Relaxed surfaces of Ba3Sr4O7 (Immm)

Miller indices refer to the conventional cell with roughly a = 3.8 Å, b = 5.4 Å, c = 26.7 Å. A slab's termination, or an adsorbate's site, needn't be the most stable one. Unless it was free, the lattice is the bulk crystal's, which may come from another functional.

A (107) slab (9 Ba, 21 O and 12 Sr atoms), relaxed in RPBE:
42
Lattice="5.4312 0 0 -2.7156 19.0225 0 0 0 21.5125" pbc="T T F"
Ba 2.716 5.489 7.896
Ba 2.716 10.975 7.935
Ba 2.716 0.046 7.951
O 2.716 8.266 8.037
O 2.716 2.768 8.06
O 0 16.225 8.127
O 0 0.123 8.238
Sr 0 2.758 8.202
O 0 5.487 8.216
Sr 0 8.254 8.172
O 0 10.867 8.2
Sr 0 13.712 8.226
O 2.716 13.776 8.247
Sr 2.716 16.278 8.213
O 2.716 0.049 10.745
Sr 0 5.514 10.745
O 0 8.216 10.726
Ba 2.716 8.207 10.708
Sr 0 10.992 10.726
O 0 13.551 10.722
Sr 0 0.058 10.768
O 0 2.786 10.756
Ba 2.716 2.786 10.756
O 2.716 5.523 10.768
O 2.716 11.044 10.791
Sr 2.716 13.603 10.786
Ba 0 16.387 10.805
O 2.716 16.378 10.786
O 0 0.085 13.296
Sr 0 2.814 13.311
O 0 5.449 13.274
Sr 0 8.317 13.299
O 0 10.819 13.266
Sr 2.716 10.882 13.286
O 2.716 13.728 13.312
Sr 2.716 16.341 13.34
O 2.716 8.369 13.385
O 2.716 2.805 13.452
O 0 16.329 13.475
Ba 2.716 0.083 13.616
Ba 2.716 5.526 13.562
Ba 0 13.62 13.578

A (107) slab with H added as an adsorbate (9 Ba, 1 H, 21 O and 12 Sr atoms), relaxed in RPBE with the first 27 atoms held:
43
Lattice="5.4312 0 0 -2.7156 19.0225 0 0 0 21.5125" pbc="T T F"
Ba 2.716 5.489 6.646
Ba 2.716 0.046 6.701
Ba 2.716 10.975 6.685
O 2.716 2.768 6.81
O 2.716 8.266 6.787
Sr 0 8.254 6.922
O 0 16.225 6.877
O 0 0.123 6.988
Sr 0 2.758 6.952
O 0 5.487 6.966
O 0 10.867 6.95
Sr 0 13.712 6.976
O 2.716 13.776 6.997
Sr 2.716 16.278 6.963
O 2.716 0.049 9.495
Sr 0 0.058 9.518
O 0 2.786 9.506
Ba 2.716 2.786 9.506
Sr 0 5.514 9.495
O 2.716 5.523 9.518
O 0 8.216 9.476
Ba 2.716 8.207 9.458
Sr 0 10.992 9.476
O 0 13.551 9.472
Sr 2.716 13.603 9.536
O 2.716 16.378 9.536
Ba 0 16.387 9.555
O 2.704 11.014 9.612
O -0.007 5.374 12.01
O -0.077 10.777 11.997
O 5.425 0.024 12.052
Sr -0.001 2.749 12.056
Sr -0.006 8.363 12.114
Sr 2.752 11.116 12.071
O 2.71 13.652 12.069
Sr 2.738 16.39 12.092
O 2.708 2.765 12.22
O -0.053 16.306 12.234
Ba 2.716 0.055 12.407
Ba 2.713 5.31 12.402
O 2.694 8.4 12.365
Ba 0.007 13.7 12.395
H 2.699 8.374 13.347

A (107) slab (9 Ba, 21 O and 12 Sr atoms), relaxed in r2SCAN:
42
Lattice="5.3364 0 0 -2.6682 18.67 0 0 0 21.4254" pbc="T T F"
Ba 2.668 0.034 7.946
Ba 2.668 5.4 7.884
Ba 2.668 10.801 7.926
O 2.668 8.118 8.017
O 2.668 2.717 8.054
O 0 15.938 8.126
O 0 0.097 8.246
Sr 0 2.715 8.196
O 0 5.397 8.211
Sr 0 8.101 8.154
O 0 10.691 8.198
Sr 0 13.451 8.222
Sr 2.668 16.012 8.212
O 2.668 13.528 8.25
Sr 0 0.064 10.732
O 2.668 0.053 10.716
O 0 2.743 10.713
Ba 2.668 2.743 10.713
Sr 0 5.423 10.694
O 2.668 5.434 10.709
O 0 8.075 10.672
Ba 2.668 8.08 10.654
Sr 0 10.783 10.683
O 2.668 10.853 10.734
O 0 13.304 10.692
Sr 2.668 13.373 10.742
Ba 0 16.076 10.772
O 2.668 16.082 10.754
O 0 0.09 13.214
Sr 0 2.772 13.229
O 0 5.39 13.179
Sr 0 8.145 13.214
O 0 10.628 13.175
Sr 2.668 10.706 13.204
O 2.668 13.466 13.227
O 2.668 8.219 13.299
Sr 2.668 16.056 13.272
O 2.668 2.77 13.372
O 0 16.039 13.408
Ba 2.668 0.087 13.541
Ba 2.668 5.453 13.479
Ba 0 13.356 13.499

A (107) slab with F added as an adsorbate (9 Ba, 1 F, 21 O and 12 Sr atoms, net moment 1 μB), relaxed in r2SCAN with the first 27 atoms held:
43
Lattice="5.3364 0 0 -2.6682 18.67 0 0 0 21.4254" pbc="T T F"
Ba 2.668 5.4 6.634
Ba 2.668 0.034 6.696
Ba 2.668 10.801 6.676
O 2.668 2.717 6.804
O 2.668 8.118 6.767
Sr 0 2.715 6.946
Sr 0 8.101 6.904
O 0 10.691 6.948
O 0 15.938 6.876
O 0 0.097 6.996
O 0 5.397 6.961
Sr 0 13.451 6.972
O 2.668 13.528 7
Sr 2.668 16.012 6.962
Sr 0 5.423 9.444
O 0 8.075 9.422
Ba 2.668 8.08 9.404
Sr 0 10.783 9.433
O 0 13.304 9.442
Sr 0 0.064 9.482
O 2.668 0.053 9.466
O 0 2.743 9.463
Ba 2.668 2.743 9.463
O 2.668 5.434 9.459
Sr 2.668 13.373 9.492
Ba 0 16.076 9.522
O 2.668 16.082 9.504
O 2.613 10.834 9.44
O 2.737 8.172 11.832
O 0.011 5.279 11.937
O -0.194 10.698 11.851
O -0.008 0.073 11.962
Sr 0.001 2.737 11.981
O 2.633 13.466 11.978
Sr 2.662 16.05 12.022
O 2.671 2.761 12.116
Sr 2.63 10.794 12.067
Ba 2.676 5.344 12.244
Sr 0.087 8.317 12.155
O -0.044 16.052 12.153
Ba 2.663 0.059 12.301
Ba -0.029 13.363 12.266
F 1.68 9.222 13.719

A (107) slab with F added as an adsorbate (9 Ba, 1 F, 21 O and 12 Sr atoms, net moment 1 μB), relaxed in r2SCAN with the first 27 atoms held:
43
Lattice="5.3364 0 0 -2.6682 18.67 0 0 0 21.4254" pbc="T T F"
Ba 2.668 5.4 6.634
Ba 2.668 0.034 6.696
Ba 2.668 10.801 6.676
O 2.668 2.717 6.804
O 2.668 8.118 6.767
Sr 0 2.715 6.946
Sr 0 8.101 6.904
O 0 10.691 6.948
O 0 15.938 6.876
O 0 0.097 6.996
O 0 5.397 6.961
Sr 0 13.451 6.972
O 2.668 13.528 7
Sr 2.668 16.012 6.962
Sr 0 5.423 9.444
O 0 8.075 9.422
Ba 2.668 8.08 9.404
Sr 0 10.783 9.433
O 0 13.304 9.442
Sr 0 0.064 9.482
O 2.668 0.053 9.466
O 0 2.743 9.463
Ba 2.668 2.743 9.463
O 2.668 5.434 9.459
Sr 2.668 13.373 9.492
Ba 0 16.076 9.522
O 2.668 16.082 9.504
O 2.669 10.845 9.459
O 2.84 2.811 11.943
O 0.004 10.638 11.915
O 2.626 18.603 11.891
O 0.032 5.509 11.951
Sr 0.004 8.155 11.979
O 2.687 8.208 12.032
Sr 2.666 10.716 11.953
O 2.653 13.395 11.976
Sr 2.637 16.098 12.025
Sr 0.043 2.652 12.187
Ba 2.686 5.469 12.245
O -0.045 16.016 12.164
Ba -0.014 13.367 12.269
Ba 2.56 0.131 12.55
F 1.097 1.715 14.033

A (107) slab with F added as an adsorbate (9 Ba, 1 F, 21 O and 12 Sr atoms, net moment 1 μB), relaxed in r2SCAN with the first 27 atoms held:
43
Lattice="5.3364 0 0 -2.6682 18.67 0 0 0 21.4254" pbc="T T F"
Ba 2.668 5.4 6.634
Ba 2.668 0.034 6.696
Ba 2.668 10.801 6.676
O 2.668 2.717 6.804
O 2.668 8.118 6.767
Sr 0 2.715 6.946
Sr 0 8.101 6.904
O 0 10.691 6.948
O 0 15.938 6.876
O 0 0.097 6.996
O 0 5.397 6.961
Sr 0 13.451 6.972
O 2.668 13.528 7
Sr 2.668 16.012 6.962
Sr 0 5.423 9.444
O 0 8.075 9.422
Ba 2.668 8.08 9.404
Sr 0 10.783 9.433
O 0 13.304 9.442
Sr 0 0.064 9.482
O 2.668 0.053 9.466
O 0 2.743 9.463
Ba 2.668 2.743 9.463
O 2.668 5.434 9.459
Sr 2.668 13.373 9.492
Ba 0 16.076 9.522
O 2.668 16.082 9.504
O 2.62 10.83 9.375
O -0.158 10.562 11.834
O -0.017 5.359 11.922
O 2.7 13.634 11.87
O 0.006 0.18 11.954
Sr -0.002 2.767 11.992
O 2.604 8.125 12.048
Sr -0.024 8.155 11.98
Sr 2.694 16.047 12.03
O 2.662 2.767 12.13
Sr 2.631 10.689 12.146
O 0.028 16.161 12.176
Ba 2.677 0.091 12.312
Ba 2.653 5.468 12.251
Ba 0.106 13.197 12.501
F 1.688 11.809 13.966
